Relaxed surfaces of Sc3O (P6322)

Miller indices refer to the conventional cell with roughly a = 5.7 Å, c = 5.2 Å. A slab's termination, or an adsorbate's site, needn't be the most stable one. Unless it was free, the lattice is the bulk crystal's, which may come from another functional.

A (0001) slab (8 O and 24 Sc atoms, net moment 8.1 μB), relaxed in r2SCAN:
32
Lattice="5.5839 0 0 0 9.6716 0 0 0 25.4273" pbc="T T F"
O 5.564 6.442 7.791
Sc 4.701 1.663 8.746
Sc 4.754 4.851 8.68
Sc 1.745 6.543 8.731
Sc 4.597 7.956 8.666
Sc 1.822 3.213 8.81
Sc 1.903 9.645 8.799
O 5.571 3.209 10.117
O 2.794 8.074 10.114
Sc 0.981 1.691 11.407
Sc 3.777 3.135 11.404
Sc 0.832 4.833 11.382
Sc 3.749 6.516 11.367
Sc 0.959 7.999 11.387
Sc 3.648 9.665 11.397
O 2.804 1.608 12.719
O 5.572 6.444 12.709
Sc 1.833 3.163 14.04
Sc 4.728 4.829 14.031
Sc 1.811 6.527 14.02
Sc 4.598 7.97 14.024
Sc 1.96 9.668 14.045
Sc 4.627 1.681 14.06
O 5.582 3.239 15.313
O 2.805 8.045 15.31
Sc 0.889 4.81 16.628
Sc 0.97 8.048 16.618
Sc 3.622 0.015 16.748
Sc 1.047 1.707 16.697
Sc 3.675 6.499 16.681
Sc 3.779 3.121 16.761
O 2.811 1.607 17.636

A (11-21) slab (20 O and 60 Sc atoms, net moment 4.5 μB), relaxed in r2SCAN:
80
Lattice="9.6716 0 0 0 11.9166 0 0 0 27.2323" pbc="T T F"
Sc 7.994 0.41 8.49
Sc 3.121 6.365 8.505
Sc 1.635 0.572 8.581
O 1.605 4.848 8.591
Sc 6.503 6.467 8.575
O 6.466 10.867 8.629
Sc 4.87 0.501 8.657
Sc 0.01 6.369 8.666
Sc 4.966 9.313 8.824
Sc 0.091 3.307 8.884
Sc 7.978 9.125 8.926
Sc 3.106 3.199 8.953
Sc 6.465 3.253 8.97
O 3.254 8.308 8.966
Sc 1.529 9.316 8.963
O 8.049 7.123 9.94
O 3.234 1.183 9.954
Sc 1.673 5.073 10.926
Sc 7.994 5.071 10.901
Sc 6.517 11.029 10.913
Sc 3.144 11.118 10.917
Sc 4.817 5.031 11
Sc 9.666 11.007 11.015
O 6.456 3.46 11.147
O 1.66 9.436 11.117
Sc 3.174 7.742 11.209
Sc 8 1.832 11.319
Sc 4.833 1.959 11.288
Sc -0.001 7.888 11.263
Sc 1.664 1.879 11.386
Sc 6.53 7.842 11.392
O 3.222 5.823 12.409
O 8.056 11.761 12.401
Sc 1.731 9.708 13.344
Sc 3.143 3.803 13.378
Sc 6.537 3.777 13.36
Sc 7.995 9.75 13.372
Sc 9.661 3.729 13.491
Sc 4.82 9.676 13.5
O 1.609 2.179 13.616
O 6.438 8.138 13.616
Sc 9.661 0.629 13.741
Sc 4.82 6.599 13.733
Sc 3.143 0.555 13.854
Sc 6.537 0.581 13.872
Sc 7.995 6.525 13.861
Sc 1.731 6.567 13.888
O 8.056 4.514 14.832
O 3.222 10.453 14.823
Sc 1.664 2.48 15.846
Sc 6.53 8.433 15.84
Sc 4.833 2.399 15.944
Sc 8 2.527 15.914
Sc -0.001 8.388 15.969
Sc 3.174 8.533 16.023
O 6.456 0.899 16.086
O 1.66 6.839 16.115
Sc 9.666 5.268 16.217
Sc 4.817 11.244 16.232
Sc 3.144 5.157 16.315
Sc 6.517 5.247 16.319
Sc 1.673 11.202 16.306
Sc 7.994 11.205 16.332
O 3.234 3.176 17.278
O 8.049 9.152 17.292
Sc 0.091 1.051 18.348
Sc 6.465 1.105 18.263
Sc 3.106 1.16 18.279
Sc 1.529 6.959 18.269
Sc 7.978 7.151 18.306
O 3.254 7.967 18.266
Sc 4.966 6.962 18.408
Sc 4.87 3.858 18.575
O 6.466 5.408 18.604
Sc 0.01 9.906 18.566
O 1.605 11.427 18.641
Sc 1.635 3.786 18.651
Sc 7.994 3.948 18.742
Sc 6.503 9.808 18.657
Sc 3.121 9.91 18.727

A (11-21) slab (20 O and 60 Sc atoms), relaxed in r2SCAN with the first 32 atoms held:
80
Lattice="9.6716 0 0 0 11.9166 0 0 0 26.247" pbc="T T F"
O 3.224 5.813 11.398
O 8.06 11.771 11.398
Sc 3.151 3.798 12.383
Sc 6.525 3.795 12.389
Sc 1.689 9.753 12.389
Sc 7.987 9.756 12.383
Sc 9.667 3.735 12.501
Sc 4.832 9.694 12.501
O 1.612 2.179 12.631
O 6.448 8.138 12.631
Sc 9.667 0.623 12.761
Sc 4.832 6.581 12.761
Sc 3.151 0.561 12.879
Sc 6.525 0.564 12.872
Sc 1.689 6.522 12.872
Sc 7.987 6.519 12.879
O 8.06 4.504 13.864
O 3.224 10.463 13.864
Sc 7.987 2.49 14.849
Sc 3.151 8.448 14.849
Sc 1.689 2.486 14.856
Sc 6.525 8.445 14.856
Sc 4.832 2.427 14.967
Sc 9.667 8.385 14.967
O 6.448 0.871 15.097
O 1.612 6.829 15.097
Sc 9.667 5.273 15.227
Sc 4.832 11.231 15.227
Sc 3.151 5.211 15.345
Sc 6.525 5.214 15.339
Sc 1.689 11.172 15.339
Sc 7.987 11.169 15.345
Sc 7.973 0.41 7.493
Sc 3.137 6.369 7.493
Sc 1.62 0.569 7.598
O 1.612 4.893 7.61
Sc 6.456 6.528 7.598
O 6.447 10.851 7.61
Sc 4.85 0.479 7.665
Sc 0.014 6.437 7.665
Sc 0.085 3.35 7.885
Sc 4.92 9.309 7.885
Sc 3.119 3.199 7.951
Sc 6.427 3.27 7.983
Sc 1.591 9.229 7.983
Sc 7.955 9.157 7.951
O 3.207 1.187 8.944
O 8.042 7.146 8.944
Sc 1.675 5.085 9.918
Sc 7.983 5.09 9.888
Sc 3.147 11.048 9.888
Sc 6.511 11.043 9.918
Sc 4.817 5.035 10.008
Sc 9.653 10.994 10.008
O 6.45 3.464 10.165
O 1.615 9.423 10.165
Sc 7.994 1.831 10.328
Sc 4.828 1.931 10.286
Sc 3.158 7.789 10.328
Sc 9.664 7.889 10.286
Sc 1.676 1.878 10.4
Sc 6.512 7.836 10.4
O 3.247 3.195 16.295
O 8.083 9.153 16.295
O 8.107 1.983 17.142
O 3.272 7.941 17.142
Sc 6.369 1.034 17.271
Sc 3.145 1.166 17.307
Sc 1.533 6.992 17.271
Sc 7.981 7.124 17.307
Sc 0.139 1.009 17.397
Sc 4.975 6.968 17.397
Sc 4.878 3.9 17.606
O 6.479 5.426 17.63
Sc 0.042 9.858 17.606
O 1.644 11.384 17.63
Sc 1.704 3.829 17.671
Sc 8.005 3.909 17.664
Sc 6.54 9.787 17.671
Sc 3.169 9.867 17.664

A (10-10) slab (12 O and 36 Sc atoms), relaxed in r2SCAN:
48
Lattice="5.5839 0 0 0 10.5273 0 0 0 27.9455" pbc="T T F"
Sc 4.003 2.743 7.451
Sc 1.581 5.152 7.451
Sc 4.003 8.007 7.451
Sc 1.581 10.416 7.451
O 0 3.948 7.774
O 0 9.211 7.774
Sc 4.636 0.108 9.128
Sc 0.948 2.524 9.128
Sc 4.636 5.372 9.128
Sc 0.948 7.788 9.128
O 0 1.316 10.791
Sc 3.785 2.641 10.8
Sc 1.799 5.255 10.8
O 0 6.58 10.791
Sc 3.785 7.905 10.8
Sc 1.799 10.518 10.8
Sc 4.6 0 12.279
Sc 0.984 2.632 12.279
Sc 4.6 5.264 12.279
Sc 0.984 7.896 12.279
O 2.792 3.948 12.355
O 2.792 9.211 12.355
Sc 3.647 2.638 13.975
Sc 1.937 5.258 13.975
Sc 3.647 7.901 13.975
Sc 1.937 10.521 13.975
O 2.792 1.316 15.567
O 2.792 6.58 15.567
Sc 0.998 2.651 15.678
Sc 4.586 5.245 15.678
Sc 0.998 7.914 15.678
Sc 4.586 10.509 15.678
Sc 1.801 0.029 17.145
Sc 3.783 2.603 17.145
Sc 1.801 5.292 17.145
Sc 3.783 7.867 17.145
O 0 3.948 17.174
O 0 9.211 17.174
Sc 0.952 2.741 18.826
Sc 4.632 5.155 18.826
Sc 0.952 8.005 18.826
Sc 4.632 10.418 18.826
O 0 1.316 20.149
O 0 6.58 20.149
Sc 1.583 0.123 20.51
Sc 4 2.509 20.51
Sc 1.583 5.387 20.51
Sc 4 7.772 20.51

A (22-41) slab (16 O and 48 Sc atoms, net moment 4.3 μB), relaxed in r2SCAN with the first 25 atoms held:
64
Lattice="9.6716 0 0 4.8358 10.8913 0 0 0 25.2156" pbc="T T F"
Sc 9.667 6.702 10.628
Sc 6.525 6.669 10.75
Sc 3.151 6.667 10.757
O 8.06 10.732 10.823
Sc 7.987 3.905 10.89
Sc 11.361 3.903 10.897
Sc 4.832 3.871 11.019
O 6.448 2.384 11.498
Sc 4.832 0.898 11.977
Sc 1.689 0.866 12.099
Sc 7.987 0.864 12.106
O 3.224 4.928 12.173
Sc 7.987 8.993 12.239
Sc 11.361 8.991 12.246
Sc 4.832 8.959 12.368
O 6.448 7.472 12.847
Sc 4.832 5.986 13.326
Sc 11.361 5.954 13.448
Sc 7.987 5.952 13.455
O 12.895 10.016 13.522
Sc 3.151 3.189 13.589
Sc 6.525 3.187 13.595
Sc 9.667 3.155 13.718
O 1.612 1.669 14.197
Sc 9.667 0.182 14.676
O 6.474 8.612 7.86
Sc 4.903 7.437 8.014
Sc 7.99 7.336 8.061
Sc 11.314 7.467 8.134
Sc 3.187 4.602 8.253
Sc 6.485 4.716 8.311
Sc 9.725 4.709 8.396
O 1.661 3.218 8.696
Sc 9.807 1.786 9.278
Sc 3.149 1.604 9.421
Sc 6.361 1.753 9.405
O 8.081 5.648 9.505
Sc 6.552 9.763 9.506
O 8.108 0.867 9.75
Sc 12.857 9.744 9.729
Sc 9.676 9.693 9.77
O 11.285 8.195 10.142
Sc 3.149 0.093 14.799
Sc 6.529 0.182 14.81
O 8.053 4.223 14.883
Sc 6.507 8.241 14.96
Sc 9.678 8.203 15.04
Sc 12.834 8.32 14.995
O 11.312 6.75 15.523
O 3.27 3.187 15.971
Sc 3.173 5.201 16.024
Sc 6.467 5.221 16.049
Sc 9.654 5.273 15.969
O 8.077 9.249 16.166
Sc 1.525 2.293 16.295
Sc 7.968 2.493 16.298
Sc 4.963 2.283 16.467
O 6.497 0.835 17.008
Sc 9.733 10.199 17.284
Sc 6.487 10.148 17.382
Sc 12.868 10.336 17.45
Sc 4.838 7.497 17.643
Sc 8.062 7.527 17.585
Sc 11.294 7.465 17.575

A (10-12) slab (20 O and 60 Sc atoms), relaxed in r2SCAN:
80
Lattice="5.5839 0 0 0 22.0223 0 0 0 25.7631" pbc="T T F"
Sc 4.822 1.656 7.572
Sc 3.879 7.138 7.634
Sc 4.822 12.667 7.572
Sc 3.879 18.149 7.634
O 5.44 3.522 8.036
O 5.44 14.533 8.036
Sc 0.733 5.422 8.161
Sc 0.733 16.434 8.161
Sc 2.019 10.979 8.312
Sc 2.019 21.99 8.312
O 5.564 7.566 8.68
O 5.564 18.577 8.68
Sc 4.646 9.605 9.131
Sc 4.646 20.617 9.131
Sc 3.744 4.089 9.164
Sc 3.744 15.1 9.164
Sc 1.786 8.216 9.64
Sc 1.786 19.227 9.64
Sc 0.986 2.775 9.765
Sc 0.986 13.786 9.765
O 2.8 10.23 10.165
O 2.8 21.241 10.165
Sc 3.678 1.274 10.563
Sc 4.724 6.748 10.552
Sc 3.678 12.285 10.563
Sc 4.724 17.759 10.552
O 2.757 3.339 10.998
O 2.757 14.35 10.998
Sc 0.986 10.784 11.342
Sc 0.986 21.795 11.342
Sc 1.787 5.294 11.383
Sc 1.787 16.305 11.383
Sc 3.767 9.502 12.033
Sc 3.767 20.513 12.033
Sc 4.599 4.003 12.116
Sc 4.599 15.014 12.116
O 0 5.984 12.518
O 0 16.995 12.518
Sc 1.941 2.5 12.882
Sc 0.854 8.009 12.865
Sc 1.941 13.512 12.882
Sc 0.854 19.02 12.865
O 0.019 10.038 13.253
O 0.019 21.049 13.253
Sc 4.61 0.994 13.636
Sc 4.61 12.005 13.636
Sc 3.759 6.558 13.727
Sc 3.759 17.569 13.727
Sc 0.984 5.269 14.421
Sc 1.806 10.727 14.392
Sc 0.984 16.28 14.421
Sc 1.806 21.738 14.392
O 2.787 1.689 14.797
O 2.787 12.7 14.797
Sc 3.674 3.754 15.219
Sc 4.731 9.252 15.156
Sc 3.674 14.765 15.219
Sc 4.731 20.263 15.156
O 2.796 5.792 15.607
O 2.796 16.803 15.607
Sc 0.998 2.274 16.029
Sc 0.998 13.285 16.029
Sc 1.774 7.828 16.113
Sc 1.774 18.839 16.113
Sc 3.726 0.944 16.638
Sc 3.726 11.955 16.638
Sc 4.628 6.463 16.658
Sc 4.628 17.474 16.658
O 5.52 8.526 17.071
O 5.52 19.537 17.071
Sc 1.997 5.045 17.458
Sc 1.997 16.056 17.458
Sc 0.699 10.601 17.6
Sc 0.699 21.612 17.6
O 5.422 1.53 17.7
O 5.422 12.541 17.7
Sc 3.783 8.962 18.087
Sc 3.783 19.973 18.087
Sc 4.83 3.404 18.228
Sc 4.83 14.415 18.228

A (11-20) slab (16 O and 48 Sc atoms), relaxed in r2SCAN:
64
Lattice="9.6716 0 0 0 10.5273 0 0 0 26.0677" pbc="T T F"
Sc 9.555 2.53 8.229
Sc 9.555 7.794 8.229
Sc 3.33 2.527 8.383
Sc 6.449 2.732 8.442
Sc 3.33 7.79 8.383
Sc 6.449 7.996 8.442
O 1.562 3.32 8.819
O 1.562 8.583 8.819
Sc 1.662 0.01 9.323
Sc 1.662 5.274 9.323
Sc 8.041 5.245 9.374
Sc 8.041 10.508 9.374
Sc 4.847 0.038 9.477
Sc 4.847 5.301 9.477
O 3.192 1.388 10.195
O 6.456 3.986 10.233
O 3.192 6.652 10.195
O 6.456 9.25 10.233
Sc 4.828 2.698 11.068
Sc 1.647 2.828 11.093
Sc 4.828 7.962 11.068
Sc 1.647 8.091 11.093
Sc 7.994 2.62 11.155
Sc 7.994 7.884 11.155
Sc 6.544 0.018 12.093
Sc 3.111 0.111 12.058
Sc 6.544 5.282 12.093
Sc 3.111 5.374 12.058
Sc 9.667 0.092 12.223
Sc 9.667 5.356 12.223
O 8.052 1.387 13.037
O 1.613 4.027 13.024
O 8.052 6.651 13.037
O 1.613 9.291 13.024
Sc 9.667 2.724 13.856
Sc 9.667 7.987 13.856
Sc 3.121 2.687 13.969
Sc 6.564 2.751 14.005
Sc 3.121 7.951 13.969
Sc 6.564 8.015 14.005
Sc 1.674 0.015 14.907
Sc 1.674 5.279 14.907
Sc 4.842 0.045 15.013
Sc 8.026 0.202 14.974
Sc 4.842 5.308 15.013
Sc 8.026 5.466 14.974
O 3.233 1.371 15.822
O 3.233 6.635 15.822
O 6.484 4.014 15.899
O 6.484 9.278 15.899
Sc 4.831 2.654 16.583
Sc 4.831 7.917 16.583
Sc 1.629 2.632 16.681
Sc 8.011 2.64 16.732
Sc 1.629 7.896 16.681
Sc 8.011 7.903 16.732
O 8.108 0.694 17.28
O 8.108 5.958 17.28
Sc 3.212 0.133 17.615
Sc 3.212 5.396 17.615
Sc 6.349 5.156 17.687
Sc 6.349 10.419 17.687
Sc 0.132 5.162 17.822
Sc 0.132 10.426 17.822

A (0001) slab (4 O and 12 Sc atoms, net moment 2.9 μB), relaxed in r2SCAN with the first 8 atoms held:
16
Lattice="5.5839 0 0 -2.7919 4.8358 0 0 0 24.1135" pbc="T T F"
O 0 3.224 10.082
Sc 0.97 1.689 11.4
Sc -1.814 3.151 11.4
Sc 0.844 4.832 11.4
O 2.792 1.612 12.714
Sc -0.97 1.689 14.028
Sc 1.814 3.151 14.028
Sc -0.844 4.832 14.028
O 2.792 1.612 7.818
Sc 1.985 0.026 8.727
Sc 4.568 1.706 8.727
Sc 1.822 3.103 8.727
O 0 3.224 15.313
Sc 0.894 1.678 16.65
Sc -1.786 3.222 16.65
Sc 0.891 4.771 16.65

A (10-11) slab (12 O and 36 Sc atoms, net moment 1.8 μB), relaxed in r2SCAN:
48
Lattice="5.5839 0 0 0 14.2956 0 0 0 25.5833" pbc="T T F"
Sc 3.646 1.521 7.432
O 2.545 14.184 7.812
Sc 4.748 4.873 7.991
Sc 2.15 12.165 8.11
Sc 3.729 8.33 8.739
Sc 0.938 0.71 8.816
O 4.838 6.668 8.84
Sc 1.976 3.84 9.178
Sc 4.832 11.154 9.448
Sc 1.009 7.02 9.776
Sc 3.762 14.043 9.846
Sc 4.6 2.686 10.333
O 2.869 7.939 10.628
Sc 1.842 9.943 10.564
O 5.564 0.701 10.743
Sc 3.716 5.797 10.75
Sc 0.911 12.98 11.106
O 2.855 3.75 11.214
Sc 1.812 1.753 11.515
O 0.088 10.909 11.456
Sc 4.653 8.964 11.67
Sc 1.055 4.684 12.114
Sc 3.837 11.816 12.384
Sc 4.714 0.584 12.765
Sc 2.02 7.734 12.762
Sc 3.814 3.708 13.198
Sc 1.041 10.821 13.465
Sc 4.64 6.56 13.911
O 0.058 4.589 14.138
Sc 1.806 13.746 14.058
O 2.833 11.763 14.371
Sc 0.916 2.55 14.452
O 5.574 0.555 14.806
Sc 3.708 9.721 14.819
O 2.855 7.584 14.917
Sc 1.856 5.548 14.99
Sc 4.602 12.834 15.259
Sc 3.785 1.482 15.759
Sc 0.994 8.481 15.799
Sc 4.853 4.41 16.153
Sc 1.944 11.701 16.406
Sc 0.941 0.475 16.746
Sc 3.68 7.199 16.838
O 4.838 8.824 16.754
Sc 2.147 3.386 17.473
Sc 4.667 10.618 17.603
O 2.586 1.375 17.683
Sc 3.602 13.954 18.124

A (20-23) slab (16 O and 48 Sc atoms, net moment 4 μB), relaxed in r2SCAN with the first 24 atoms held:
64
Lattice="5.5839 0 0 2.7919 17.9245 0 0 0 26.1153" pbc="T T F"
Sc 0.97 6.005 11.003
Sc 4.74 10.092 11.285
Sc 6.561 14.194 11.565
Sc 1.822 0.543 11.71
O 2.792 2.56 11.875
Sc 3.636 4.635 11.998
O 2.792 6.715 12.112
Sc 1.814 8.732 12.272
Sc 3.762 13.011 12.424
Sc 7.532 17.098 12.705
Sc 0.978 3.275 12.985
Sc 4.613 7.549 13.13
O 5.584 9.565 13.296
Sc 6.428 11.64 13.418
O 5.584 13.72 13.532
Sc 4.606 15.737 13.692
Sc 3.762 2.092 13.844
Sc 1.948 6.178 14.125
Sc 3.769 10.28 14.405
Sc 7.405 14.554 14.55
O 2.792 16.57 14.716
Sc 0.844 0.721 14.838
O 5.584 2.801 14.952
Sc 4.606 4.818 15.112
Sc 4.742 15.77 7.552
O 5.322 17.739 7.641
Sc 3.441 1.673 7.709
O 3.031 3.744 7.978
Sc 1.845 5.478 8.065
Sc 3.807 9.959 8.292
Sc 7.486 14.102 8.573
Sc 0.946 0.345 8.882
Sc 4.693 4.481 8.971
O 5.73 6.417 9.054
Sc 6.4 8.475 9.092
O 5.469 10.611 9.316
Sc 4.581 12.713 9.459
Sc 6.574 16.994 9.517
Sc 1.989 3.097 9.889
Sc 3.773 7.175 10.131
Sc 7.331 11.415 10.141
O 2.777 13.445 10.45
Sc 3.682 15.588 10.541
O 2.761 17.661 10.724
Sc 4.598 1.726 10.875
Sc 6.596 9.14 15.293
Sc 4.742 13.209 15.524
Sc 6.563 17.297 15.836
Sc 1.81 3.606 15.967
O 2.742 5.625 16.151
Sc 3.651 7.672 16.262
O 2.87 9.8 16.411
Sc 7.386 11.892 16.664
Sc 3.722 16.105 16.671
Sc 4.766 2.25 16.863
Sc 6.493 6.405 17.063
Sc 4.661 10.658 17.291
O 5.553 12.72 17.51
O 5.421 16.822 17.623
Sc 6.297 14.879 17.755
Sc 2.116 0.858 17.907
Sc 3.62 5.076 17.99
Sc 1.948 9.203 18.192
Sc 3.814 13.32 18.426
